Relaxed structures from a DFT study of an O vacancy holding one H in amorphous In-Ga-Zn oxide (In:Ga:Zn = 2:3:1)

They can include metastable forms and reference structures, such as a clean host or a free molecule. Learned potentials proposed many of the starting structures, and made any amorphous part.

A periodic cell (Ga36HIn24O101Zn12, charge -1), relaxed in HSE06:
174
Lattice="12.983 0 0 0 12.983 0 0 0 12.983" pbc="T T T"
O 10.37 5.535 0.043
O 0.08 4.213 0.087
Ga 8.941 4.34 0.077
O 2.953 11.642 0.092
Ga 4.748 12.3 0.11
In 2.112 9.732 0.212
O 5.482 9.832 0.512
Ga 9.895 9.111 0.553
O 6.484 12.329 0.571
O 0.202 12.555 0.734
Ga 6.255 6.225 0.826
In 7.535 1.084 0.863
Ga 4.964 3.377 0.904
Zn 7.259 10.606 0.899
Zn 1.814 3.5 0.988
Ga 11.94 5.337 0.996
O 12.588 7.095 1.123
O 4.139 0.615 1.319
In 2.1 0.007 1.442
O 8.75 3.087 1.417
O 11.652 2.293 1.469
O 11.279 9.819 1.586
O 3.141 8.779 1.744
O 5.907 4.74 1.837
O 9.048 8.208 1.874
O 9.313 0.224 2.019
In 2.118 6.859 1.973
Ga 4.949 8.778 1.958
O 0.76 9.934 1.963
Zn 12.25 11.477 2.046
Ga 10.066 1.913 2.146
O 6.287 7.523 2.053
O 1.626 1.867 2.217
O 1.563 4.884 2.374
Ga 12.325 8.466 2.382
O 4.184 2.978 2.519
O 6.747 1.721 2.73
Ga 12.821 1.731 2.722
O 11.597 5.107 2.79
Ga 5.002 1.195 2.857
O 7.742 10.694 2.858
O 12.324 0.072 3.345
O 3.7 6.582 3.288
O 2.403 11.88 3.334
Ga 9.052 11.96 3.327
In 7.759 3.47 3.363
O 0.781 7.73 3.42
Ga 9.343 9.077 3.438
Ga 1.638 10.173 3.543
Ga 0.222 4.646 3.586
In 4.636 4.771 3.622
O 8.464 5.416 3.563
Zn 7.203 6.896 3.634
O 5.196 9.314 3.721
O 5.292 12.233 3.657
O 9.657 2.458 3.866
O 11.052 8.109 3.887
O 10.155 10.648 3.99
Ga 6.28 10.758 3.996
O 0.184 2.925 4.116
In 10.303 6.139 4.068
Zn 2.272 2.388 4.166
O 4.027 1.246 4.48
Ga 3.689 12.376 4.565
O 8.27 8.179 4.686
O 0.23 10.713 4.718
O 6.239 3.813 4.806
O 8.486 12.896 4.804
In 4.131 7.871 4.919
O 2.442 9.208 4.903
O 5.75 6.379 4.973
O 3.414 3.852 5.13
Ga 9.683 1.254 5.24
O 0.463 5.585 5.16
Ga 1.038 7.412 5.207
Zn 11.529 9.84 5.282
In 0.029 12.788 5.305
O 1.531 1.183 5.63
O 10.862 5.181 5.793
O 6.854 10.671 5.752
O 11.1 0.373 6.006
In 5.202 2.323 5.973
O 2.586 6.84 6.089
O 3.453 11.68 6.226
In 7.058 8.466 6.346
Ga 7.491 12.295 6.293
Ga 2.812 5.038 6.391
Ga 6.26 5.232 6.401
O 0.032 8.491 6.353
O 8.979 2.42 6.459
O 6.509 0.831 6.646
Ga 12.686 4.748 6.641
In 1.619 10.195 6.594
Ga 10.07 3.849 6.784
O 4.997 8.537 6.763
O 10.665 10.539 6.959
Ga 1.841 2.121 7.18
O 11.775 3.244 7.224
O 1.515 3.985 7.197
O 7.301 6.537 7.235
O 0.483 11.774 7.157
O 3.687 1.696 7.364
O 6.2 3.597 7.399
O 4.344 5.449 7.432
Ga 10.621 12.317 7.493
O 8.762 12.601 7.628
Ga 3.83 12.858 7.668
O 10.418 7.826 7.843
Ga 12.255 7.804 7.921
Zn 4.545 10.178 7.901
O 12.834 6.053 7.984
In 7.941 1.594 8.109
O 9.211 4.632 8.112
O 7.957 9.233 8.062
O 2.727 9.324 8.133
Zn 9.06 6.494 8.177
Ga 9.787 9.523 8.19
O 5.314 11.92 8.301
In 4.05 7.394 8.421
O 0.91 1.48 8.599
Ga 0.76 12.592 8.815
O 11.724 12.934 8.815
In 11.858 2.055 8.944
O 2.661 12.26 8.89
In 5.081 4.191 9.056
O 12.733 9.009 9.222
O 9.684 2.101 9.334
O 5.256 9.026 9.42
Ga 7.098 9.402 9.655
O 6.837 1.078 9.786
In 0.585 5.313 9.774
O 2.375 7.068 9.782
Zn 8.941 4.063 9.88
O 9.824 10.064 9.903
Ga 5.951 12.463 9.948
O 4.998 6.122 9.973
In 1.722 9.046 9.984
O 12.512 3.574 10.214
O 6.921 4.15 10.196
H 9.848 12.809 10.225
O 4.385 2.693 10.298
O 9.112 6.201 10.289
O 2.354 4.539 10.446
O 7.084 11.08 10.434
O 0.885 11.902 10.561
In 7.003 6.186 10.837
Zn 2.845 11.885 10.841
O 12.266 6.453 10.924
In 11.662 9.817 10.935
Zn 6.244 2.433 11.039
O 7.129 8.258 11.095
Ga 9.784 1.593 11.163
In 8.963 11.65 11.212
O 4.65 12.549 11.245
Ga 2.912 3.01 11.303
O 3.251 9.651 11.336
Ga 10.489 6.58 11.443
O 11.658 1.385 11.489
In 3.385 6.039 11.51
O 9.386 3.352 11.62
In 5.154 8.865 11.656
O 0.61 9.206 11.833
Ga 12.812 2.818 11.884
In 12.284 12.339 11.875
O 1.566 2.13 12.147
O 10.645 8.304 12.066
O 8.694 0.61 12.22
Zn 0.287 7.341 12.3
O 5.067 6.883 12.532
O 3.546 4.014 12.848
O 7.595 5.564 12.767
O 6.155 2.422 12.921
O 2.114 6.927 12.864
O 8.872 10.479 12.895

A periodic cell (Ga36HIn24O101Zn12, charge +1), relaxed in r2SCAN:
174
Lattice="12.983 0 0 0 12.983 0 0 0 12.983" pbc="T T T"
O 0.167 4.281 0.041
O 10.382 5.678 0.077
O 2.945 11.577 0.055
Ga 8.97 4.441 0.153
In 2.06 9.676 0.229
Ga 4.885 12.038 0.157
Ga 9.983 9.204 0.407
H 9.445 11.599 0.437
O 6.701 12.165 0.461
O 5.426 9.913 0.564
In 7.585 0.997 0.8
O 0.235 12.586 0.802
Ga 5.039 3.335 0.89
Ga 6.241 6.237 0.874
Zn 1.879 3.456 0.981
Ga 11.988 5.353 0.954
Zn 7.354 10.382 1.038
O 12.657 7.105 1.052
O 4.298 0.411 1.34
O 11.689 2.269 1.403
O 8.78 3.037 1.353
In 2.209 12.956 1.427
O 11.327 9.831 1.451
O 8.666 8.762 1.566
O 9.375 0.162 1.931
O 5.931 4.717 1.856
O 3.087 8.841 1.868
In 2.091 6.848 1.982
Ga 4.902 8.824 2.034
O 0.723 9.934 1.995
Ga 10.113 1.903 2.122
O 6.226 7.548 2.092
Zn 12.283 11.477 2.113
O 1.686 1.823 2.202
Ga 12.318 8.453 2.318
O 1.634 4.834 2.358
O 4.245 2.886 2.481
O 6.815 1.632 2.707
Ga 12.86 1.673 2.651
O 11.652 5.045 2.736
Ga 5.059 1.118 2.884
O 7.749 10.779 2.976
In 7.736 3.429 3.325
O 3.671 6.564 3.309
Ga 9.254 9.122 3.316
O 2.454 11.847 3.339
O 12.249 0.079 3.372
O 8.437 5.404 3.402
O 0.704 7.674 3.415
Ga 9.104 12.008 3.378
O 10.848 8.01 3.513
Ga 1.696 10.143 3.528
Ga 0.272 4.595 3.56
In 4.601 4.724 3.609
Zn 7.145 6.843 3.663
O 9.671 2.443 3.83
O 5.191 9.344 3.794
O 5.321 12.248 3.785
O 10.24 10.628 3.88
In 10.298 6.052 3.976
O 0.206 2.865 4.075
Ga 6.294 10.771 4.111
Zn 2.261 2.348 4.18
O 4.006 1.242 4.482
O 8.234 8.196 4.587
Ga 3.673 12.377 4.627
O 0.284 10.763 4.729
O 6.235 3.785 4.822
In 4.132 7.842 4.945
O 2.396 9.132 4.919
O 8.577 12.899 4.882
O 5.736 6.342 4.972
O 3.393 3.816 5.128
O 0.554 5.537 5.138
Ga 1.054 7.419 5.204
Ga 9.732 1.313 5.27
Zn 11.545 9.998 5.273
In 0.022 12.839 5.335
O 1.557 1.176 5.678
O 10.879 5.227 5.755
O 6.903 10.664 5.855
In 5.175 2.293 5.993
O 11.128 0.459 6.103
O 2.583 6.841 6.183
In 7.091 8.451 6.33
O 12.917 8.504 6.258
O 3.384 11.666 6.288
O 8.968 2.495 6.438
Ga 2.8 5.017 6.383
Ga 6.272 5.179 6.397
Ga 7.537 12.308 6.369
O 6.518 0.827 6.646
Ga 12.707 4.756 6.61
In 1.563 10.211 6.596
Ga 10.079 3.909 6.765
O 5.024 8.531 6.768
O 10.586 10.616 6.874
Ga 1.831 2.124 7.234
O 11.782 3.254 7.163
O 7.334 6.507 7.186
O 0.393 11.776 7.215
O 1.52 3.991 7.263
O 3.673 1.688 7.423
O 4.392 5.384 7.389
O 6.276 3.525 7.454
Ga 10.607 12.36 7.55
O 8.755 12.659 7.747
Zn 4.544 10.181 7.847
Ga 3.749 12.848 7.753
O 12.837 6.089 7.919
Ga 12.24 7.823 7.866
O 10.409 7.886 7.918
In 7.867 1.733 8.093
O 9.287 4.687 8.138
O 7.983 9.17 8.112
O 2.732 9.311 8.094
Ga 9.78 9.591 8.145
Zn 9.04 6.548 8.199
O 5.267 11.926 8.311
In 4.014 7.369 8.361
O 0.872 1.448 8.628
In 11.847 2.099 8.909
Ga 0.683 12.563 8.882
O 2.594 12.266 9.016
O 11.626 12.95 8.956
In 5.077 4.185 9.068
O 12.778 9.066 9.115
O 9.68 2.113 9.368
O 5.208 9.045 9.427
Ga 7.022 9.4 9.635
In 0.668 5.367 9.691
O 10.048 10.469 9.732
O 6.887 1.051 9.821
O 2.318 7.025 9.753
Zn 8.898 4.156 9.879
O 4.989 6.158 9.942
In 1.74 9.042 9.944
Ga 5.936 12.464 9.945
O 12.565 3.644 10.145
O 6.912 4.182 10.24
O 4.433 2.621 10.284
O 9.064 6.275 10.293
O 7.181 11.117 10.311
O 2.417 4.511 10.432
O 0.729 11.731 10.59
In 11.815 9.938 10.813
In 6.968 6.246 10.894
O 12.262 6.486 10.862
Zn 2.826 11.802 10.923
In 9.017 11.809 10.931
Zn 6.28 2.427 11.03
Ga 9.903 1.857 11.209
O 7.13 8.358 11.157
Ga 2.98 2.983 11.298
O 4.706 12.363 11.292
Ga 10.495 6.64 11.394
O 3.212 9.605 11.351
O 11.723 1.514 11.475
In 3.408 6.024 11.514
O 9.433 3.545 11.633
In 5.121 8.879 11.678
Ga 12.92 2.92 11.81
O 10.542 8.452 11.846
O 0.565 9.187 11.806
O 8.901 0.585 12.019
In 12.231 12.476 11.981
O 1.617 2.132 12.153
Zn 0.345 7.288 12.221
O 5.114 6.875 12.512
O 3.625 4.004 12.835
O 7.614 5.633 12.824
O 6.242 2.375 12.908
O 2.183 7.041 12.857
O 9.112 10.855 12.878

A periodic cell (Ga36HIn24O101Zn12, charge +1), relaxed in HSE06:
174
Lattice="12.983 0 0 0 12.983 0 0 0 12.983" pbc="T T T"
O 0.137 4.242 0.056
Ga 8.954 4.418 0.14
O 10.369 5.641 0.066
O 2.971 11.586 0.066
Ga 4.888 12.062 0.145
In 2.072 9.708 0.232
O 6.701 12.17 0.437
Ga 10.01 9.21 0.45
H 9.446 11.611 0.47
O 5.452 9.896 0.555
In 7.577 0.995 0.786
O 0.269 12.556 0.769
Ga 5.03 3.318 0.887
Ga 6.228 6.222 0.865
Zn 1.871 3.471 0.972
Ga 11.974 5.341 0.951
O 12.597 7.102 1.048
Zn 7.352 10.385 1.044
O 4.302 0.414 1.346
O 11.674 2.235 1.431
O 8.776 3.025 1.352
In 2.219 12.962 1.428
O 11.348 9.824 1.503
O 8.688 8.764 1.592
O 5.915 4.707 1.84
O 3.121 8.787 1.782
O 9.358 0.148 1.937
In 2.123 6.845 1.977
Ga 4.919 8.8 2.013
O 0.759 9.925 2.004
Ga 10.095 1.882 2.132
O 6.243 7.529 2.081
Zn 12.322 11.48 2.095
O 1.684 1.824 2.179
Ga 12.322 8.427 2.337
O 1.623 4.852 2.353
O 4.249 2.885 2.485
O 6.814 1.631 2.683
Ga 12.869 1.679 2.662
O 11.65 5.03 2.732
Ga 5.065 1.119 2.886
O 7.713 10.788 2.97
In 7.734 3.419 3.315
O 3.698 6.559 3.296
Ga 9.258 9.09 3.341
O 2.444 11.872 3.348
O 12.3 0.07 3.369
O 8.441 5.388 3.412
O 0.719 7.662 3.401
Ga 9.073 11.99 3.379
O 10.843 7.975 3.531
Ga 0.273 4.606 3.557
In 4.615 4.719 3.605
Ga 1.669 10.185 3.558
Zn 7.148 6.832 3.666
O 9.648 2.426 3.836
O 5.176 9.33 3.772
O 5.307 12.245 3.79
O 10.192 10.61 3.912
In 10.303 6.014 3.975
O 0.233 2.876 4.064
Ga 6.266 10.76 4.105
Zn 2.284 2.362 4.165
O 4.033 1.254 4.489
O 8.199 8.207 4.598
Ga 3.668 12.399 4.63
O 0.263 10.769 4.742
O 6.243 3.774 4.791
In 4.12 7.842 4.933
O 2.392 9.156 4.912
O 8.571 12.896 4.878
O 5.725 6.334 4.971
O 3.41 3.839 5.125
O 0.495 5.556 5.133
Ga 1.034 7.416 5.194
Ga 9.722 1.304 5.276
Zn 11.523 10.021 5.288
In 0.035 12.846 5.337
O 1.567 1.177 5.657
O 10.855 5.217 5.763
O 6.884 10.672 5.846
In 5.203 2.307 5.991
O 11.128 0.437 6.078
O 2.57 6.838 6.12
In 7.079 8.464 6.339
O 12.934 8.503 6.278
O 3.393 11.673 6.282
Ga 2.813 5.031 6.381
Ga 6.268 5.21 6.392
Ga 7.527 12.31 6.354
O 8.99 2.475 6.471
Ga 12.706 4.763 6.62
In 1.565 10.203 6.599
O 6.543 0.847 6.658
Ga 10.079 3.905 6.784
O 5.013 8.527 6.758
O 10.603 10.611 6.911
Ga 1.848 2.133 7.204
O 11.783 3.264 7.173
O 1.524 3.994 7.221
O 7.34 6.527 7.176
O 0.421 11.78 7.207
O 3.686 1.692 7.392
O 6.238 3.586 7.415
O 4.361 5.438 7.416
Ga 10.624 12.361 7.544
O 8.767 12.639 7.724
Ga 3.768 12.86 7.733
Zn 4.529 10.19 7.837
O 12.836 6.088 7.941
Ga 12.247 7.829 7.882
O 10.417 7.895 7.939
In 7.921 1.666 8.113
O 7.977 9.181 8.112
O 2.718 9.32 8.102
O 9.3 4.691 8.154
Zn 9.046 6.549 8.199
Ga 9.774 9.592 8.167
O 5.276 11.933 8.304
In 4.022 7.393 8.386
O 0.882 1.462 8.592
In 11.865 2.099 8.897
Ga 0.717 12.582 8.866
O 11.651 12.963 8.931
O 2.62 12.29 8.993
In 5.093 4.225 9.052
O 12.78 9.053 9.155
O 9.701 2.094 9.367
O 5.197 9.055 9.42
Ga 7.005 9.406 9.628
In 0.627 5.372 9.724
O 6.874 1.063 9.81
O 2.336 7.047 9.758
O 10.031 10.455 9.76
Zn 8.896 4.157 9.888
Ga 5.938 12.469 9.938
O 4.994 6.168 9.957
In 1.747 9.044 9.96
O 12.551 3.628 10.152
O 6.909 4.2 10.224
O 4.419 2.686 10.259
O 9.059 6.28 10.309
O 7.178 11.119 10.309
O 2.368 4.543 10.463
O 0.785 11.795 10.587
In 11.8 9.918 10.84
In 6.968 6.246 10.899
O 12.249 6.486 10.891
Zn 2.831 11.852 10.916
Zn 6.256 2.451 11.013
In 9.004 11.762 10.977
O 7.104 8.352 11.136
Ga 9.914 1.83 11.203
Ga 2.969 3.011 11.285
O 4.709 12.393 11.284
Ga 10.482 6.642 11.417
O 3.22 9.595 11.363
O 11.723 1.489 11.494
In 3.397 6.039 11.505
O 9.4 3.503 11.631
In 5.116 8.868 11.686
Ga 12.92 2.897 11.808
O 0.582 9.205 11.817
O 10.542 8.45 11.885
O 8.908 0.557 12.004
In 12.269 12.457 11.953
O 1.619 2.13 12.115
Zn 0.337 7.312 12.246
O 5.099 6.874 12.515
O 3.62 3.984 12.835
O 7.6 5.615 12.816
O 6.232 2.364 12.896
O 2.152 6.967 12.861
O 9.132 10.856 12.922

A periodic cell (Ga36HIn24O101Zn12, charge +1), relaxed in r2SCAN:
174
Lattice="12.983 0 0 0 12.983 0 0 0 12.983" pbc="T T T"
O 10.394 5.551 0.01
O 0.151 4.258 0.073
Ga 8.91 4.419 0.087
O 2.831 11.626 0.061
In 2.034 9.693 0.249
Ga 4.757 12.13 0.155
Ga 9.775 8.869 0.405
H 12.051 9.687 0.494
O 5.346 10.005 0.534
O 6.553 12.351 0.522
In 7.589 1.11 0.776
Ga 6.234 6.299 0.833
Ga 5.024 3.409 0.859
O 0.074 12.395 0.929
Zn 1.852 3.453 1.011
Ga 11.947 5.307 0.999
Zn 7.217 10.617 0.957
O 12.613 7.067 1.079
O 11.373 9.61 1.184
O 4.148 0.465 1.351
O 8.739 3.115 1.386
In 2.052 12.973 1.45
O 11.679 2.418 1.502
O 5.894 4.797 1.837
O 9.315 0.317 1.888
O 9.191 8.092 1.919
O 3.08 8.85 1.859
In 2.195 6.834 1.969
O 6.331 7.683 1.988
Ga 4.904 8.862 1.992
Ga 10.084 2.005 2.148
O 0.631 9.857 2.099
O 1.602 1.841 2.257
O 4.195 2.926 2.428
O 1.701 4.846 2.4
Ga 12.405 8.346 2.425
Zn 12.115 11.518 2.42
O 6.758 1.731 2.705
Ga 5.017 1.163 2.832
Ga 12.798 1.828 2.804
O 11.654 5.203 2.822
O 7.82 10.653 2.9
Ga 9.078 12.059 3.207
O 3.79 6.604 3.323
O 2.449 11.853 3.336
In 7.723 3.5 3.363
O 0.795 7.499 3.443
Ga 9.383 9.194 3.373
O 12.182 0.245 3.506
O 8.452 5.449 3.501
O 10.422 10.807 3.474
In 4.532 4.697 3.563
Ga 0.304 4.756 3.6
Zn 7.245 6.976 3.563
Ga 1.663 10.193 3.573
O 5.355 12.249 3.726
O 5.181 9.371 3.75
O 9.635 2.478 3.87
O 11.134 8.264 3.878
In 10.265 6.257 4.037
Ga 6.328 10.761 4.051
Zn 2.223 2.364 4.226
O 0.223 3.03 4.16
O 4.002 1.252 4.456
Ga 3.714 12.377 4.594
O 8.446 8.195 4.659
O 0.23 10.8 4.724
O 6.16 3.921 4.819
O 8.593 12.833 4.793
O 2.381 9.147 4.931
In 4.184 7.898 4.968
O 3.367 3.825 5.132
O 5.958 6.628 5.067
O 0.66 5.558 5.24
Ga 9.703 1.271 5.255
Ga 1.136 7.444 5.255
Zn 11.631 9.776 5.315
In 12.96 12.857 5.426
O 1.518 1.208 5.711
O 10.901 5.248 5.731
O 6.933 10.615 5.777
In 5.161 2.307 5.978
O 11.081 0.468 6.168
O 2.666 6.874 6.223
In 7.083 8.33 6.313
O 0.024 8.5 6.34
O 3.381 11.695 6.262
Ga 7.523 12.274 6.287
O 8.941 2.477 6.418
Ga 2.779 5.028 6.39
Ga 6.272 5.218 6.398
O 6.502 0.799 6.554
Ga 12.691 4.752 6.611
In 1.61 10.251 6.639
Ga 10.085 3.884 6.686
O 5.021 8.574 6.818
O 10.564 10.57 6.8
O 11.792 3.223 7.111
O 0.373 11.757 7.247
Ga 1.825 2.134 7.275
O 1.54 4.005 7.335
O 4.426 5.378 7.349
O 7.335 6.453 7.333
O 3.67 1.689 7.427
O 6.275 3.492 7.422
Ga 10.564 12.309 7.566
O 8.716 12.628 7.669
Ga 3.743 12.847 7.759
O 12.804 6.058 7.948
Ga 12.247 7.799 7.908
O 10.414 7.879 7.913
Zn 4.55 10.182 7.914
In 7.837 1.675 8.054
O 9.42 4.64 8.138
O 7.938 9.172 8.078
O 2.723 9.328 8.143
Ga 9.733 9.578 8.104
Zn 9.099 6.487 8.211
O 5.256 11.929 8.332
In 3.999 7.368 8.365
O 0.84 1.451 8.647
In 11.796 2.079 8.868
Ga 0.639 12.568 8.918
In 5.061 4.152 9.033
O 2.556 12.251 8.993
O 11.607 12.922 8.955
O 12.766 9.04 9.166
O 9.659 2.048 9.348
O 5.188 9.041 9.469
Ga 7.021 9.388 9.632
In 0.637 5.275 9.684
O 9.988 10.452 9.703
O 6.815 1.07 9.772
Zn 8.887 4.061 9.831
O 2.317 7.021 9.756
O 4.956 6.118 9.944
In 1.714 9.02 9.989
Ga 5.949 12.448 9.974
O 12.488 3.574 10.19
O 6.901 4.163 10.171
O 4.391 2.631 10.295
O 9.082 6.168 10.271
O 2.371 4.493 10.449
O 7.156 11.084 10.373
O 0.704 11.793 10.649
In 6.973 6.211 10.805
In 11.698 9.846 10.802
O 12.305 6.443 10.851
Zn 2.769 11.832 10.917
Zn 6.258 2.432 11.003
O 7.114 8.292 11.12
Ga 9.836 1.726 11.183
Ga 2.939 2.974 11.319
Ga 10.528 6.516 11.341
In 9.001 11.522 11.278
O 4.654 12.378 11.283
O 3.163 9.618 11.379
In 3.381 6.024 11.503
O 11.648 1.446 11.6
O 9.266 3.396 11.622
In 5.11 8.901 11.669
O 10.511 8.305 11.816
Ga 12.858 2.864 11.864
O 0.466 9.204 11.902
O 8.805 0.484 12.001
In 12.154 12.392 12.041
O 1.586 2.111 12.195
Zn 0.314 7.261 12.256
O 5.024 6.937 12.555
O 3.585 4.038 12.826
O 7.58 5.65 12.77
O 6.228 2.457 12.882
O 2.155 7.045 12.857
O 8.782 10.325 12.944

A periodic cell (Ga36HIn24O101Zn12, charge +1), relaxed in HSE06:
174
Lattice="12.983 0 0 0 12.983 0 0 0 12.983" pbc="T T T"
O 10.376 5.541 0.013
O 0.116 4.223 0.086
Ga 8.899 4.409 0.084
O 2.841 11.624 0.072
In 2.051 9.699 0.249
Ga 4.754 12.141 0.151
Ga 9.791 8.908 0.414
H 12.063 9.726 0.519
O 5.364 9.992 0.526
O 6.546 12.356 0.51
In 7.579 1.103 0.768
Ga 6.217 6.287 0.829
Ga 5.019 3.394 0.852
O 0.089 12.377 0.925
Zn 1.845 3.455 1
Ga 11.934 5.303 0.993
Zn 7.223 10.629 0.954
O 12.561 7.07 1.074
O 11.385 9.638 1.201
O 4.143 0.451 1.366
O 8.73 3.117 1.39
O 11.654 2.394 1.532
In 2.054 12.956 1.464
O 5.88 4.785 1.824
O 3.106 8.814 1.81
O 9.287 0.32 1.905
O 9.179 8.131 1.908
In 2.217 6.829 1.974
O 6.323 7.658 1.988
Ga 4.918 8.855 1.979
O 0.654 9.835 2.099
O 1.597 1.828 2.234
Ga 10.059 2.001 2.169
O 4.19 2.923 2.422
O 1.69 4.855 2.386
Ga 12.409 8.338 2.425
Zn 12.103 11.524 2.418
O 6.747 1.744 2.683
Ga 5.016 1.163 2.832
Ga 12.803 1.819 2.8
O 11.657 5.19 2.816
O 7.792 10.67 2.9
Ga 9.054 12.053 3.215
In 7.712 3.51 3.347
O 3.798 6.585 3.326
O 2.44 11.855 3.347
O 0.806 7.498 3.429
Ga 9.383 9.185 3.381
O 12.206 0.236 3.507
O 8.464 5.451 3.504
O 10.394 10.801 3.48
In 4.534 4.684 3.554
Ga 0.307 4.751 3.593
Zn 7.253 6.98 3.57
Ga 1.64 10.206 3.588
O 5.172 9.361 3.74
O 5.346 12.245 3.739
O 9.597 2.476 3.885
O 11.126 8.236 3.872
In 10.285 6.217 4.037
O 0.244 3.027 4.141
Ga 6.31 10.752 4.054
Zn 2.234 2.368 4.216
O 4.022 1.26 4.462
Ga 3.708 12.389 4.594
O 8.413 8.23 4.662
O 0.21 10.797 4.724
O 6.163 3.921 4.793
O 8.586 12.837 4.799
O 2.374 9.158 4.929
In 4.178 7.892 4.961
O 3.383 3.839 5.13
O 5.953 6.634 5.069
O 0.606 5.572 5.226
Ga 1.124 7.437 5.242
Ga 9.687 1.274 5.268
Zn 11.633 9.755 5.331
In 12.964 12.853 5.423
O 1.518 1.2 5.691
O 10.885 5.239 5.743
O 6.911 10.628 5.781
In 5.182 2.312 5.982
O 11.079 0.452 6.143
O 2.656 6.865 6.169
In 7.077 8.331 6.319
O 0.029 8.491 6.348
O 3.383 11.698 6.255
Ga 7.516 12.277 6.28
Ga 2.8 5.035 6.393
Ga 6.268 5.237 6.381
O 8.965 2.464 6.468
O 6.531 0.821 6.575
Ga 12.7 4.753 6.62
In 1.622 10.248 6.637
Ga 10.092 3.884 6.716
O 5.017 8.564 6.815
O 10.573 10.555 6.818
O 11.8 3.226 7.119
Ga 1.832 2.134 7.245
O 0.393 11.753 7.234
O 1.546 4.001 7.293
O 7.362 6.454 7.301
O 3.672 1.682 7.397
O 6.244 3.547 7.386
O 4.411 5.426 7.37
Ga 10.58 12.299 7.546
O 8.729 12.602 7.657
Ga 3.744 12.85 7.745
Ga 12.261 7.799 7.924
O 10.431 7.882 7.936
Zn 4.546 10.184 7.906
O 12.82 6.054 7.968
In 7.888 1.609 8.085
O 7.941 9.162 8.082
O 2.717 9.339 8.144
Ga 9.735 9.571 8.121
O 9.481 4.65 8.181
Zn 9.104 6.487 8.219
O 5.25 11.935 8.329
In 4.021 7.385 8.389
O 0.842 1.455 8.612
In 11.804 2.068 8.854
Ga 0.656 12.578 8.902
O 11.622 12.925 8.923
In 5.092 4.191 9.019
O 2.565 12.266 8.979
O 12.777 9.023 9.199
O 9.676 2.027 9.364
O 5.187 9.047 9.466
Ga 7.015 9.39 9.628
In 0.581 5.259 9.718
O 9.985 10.44 9.719
O 6.805 1.069 9.77
Zn 8.896 4.061 9.849
O 2.364 7.054 9.764
O 4.976 6.122 9.959
In 1.731 9.025 9.996
Ga 5.941 12.447 9.97
O 12.473 3.542 10.193
O 6.912 4.17 10.161
O 4.379 2.697 10.265
O 9.073 6.184 10.291
O 7.157 11.089 10.355
O 2.321 4.535 10.479
O 0.734 11.846 10.647
In 6.978 6.211 10.819
In 11.699 9.841 10.819
O 12.29 6.433 10.883
Zn 2.768 11.872 10.915
Zn 6.234 2.448 10.987
O 7.092 8.29 11.108
Ga 9.854 1.713 11.198
Ga 2.932 3.011 11.303
In 8.992 11.517 11.266
O 4.652 12.398 11.282
Ga 10.513 6.528 11.365
O 3.175 9.611 11.387
In 3.373 6.044 11.497
O 11.653 1.418 11.626
O 9.269 3.378 11.632
In 5.108 8.893 11.673
O 10.523 8.314 11.836
Ga 12.858 2.84 11.865
O 0.493 9.215 11.902
O 8.819 0.465 11.998
In 12.185 12.372 12.037
O 1.593 2.123 12.164
Zn 0.309 7.281 12.274
O 5.015 6.938 12.553
O 3.59 4.03 12.818
O 7.56 5.63 12.768
O 6.216 2.438 12.871
O 2.138 6.997 12.871
O 8.786 10.342 12.93
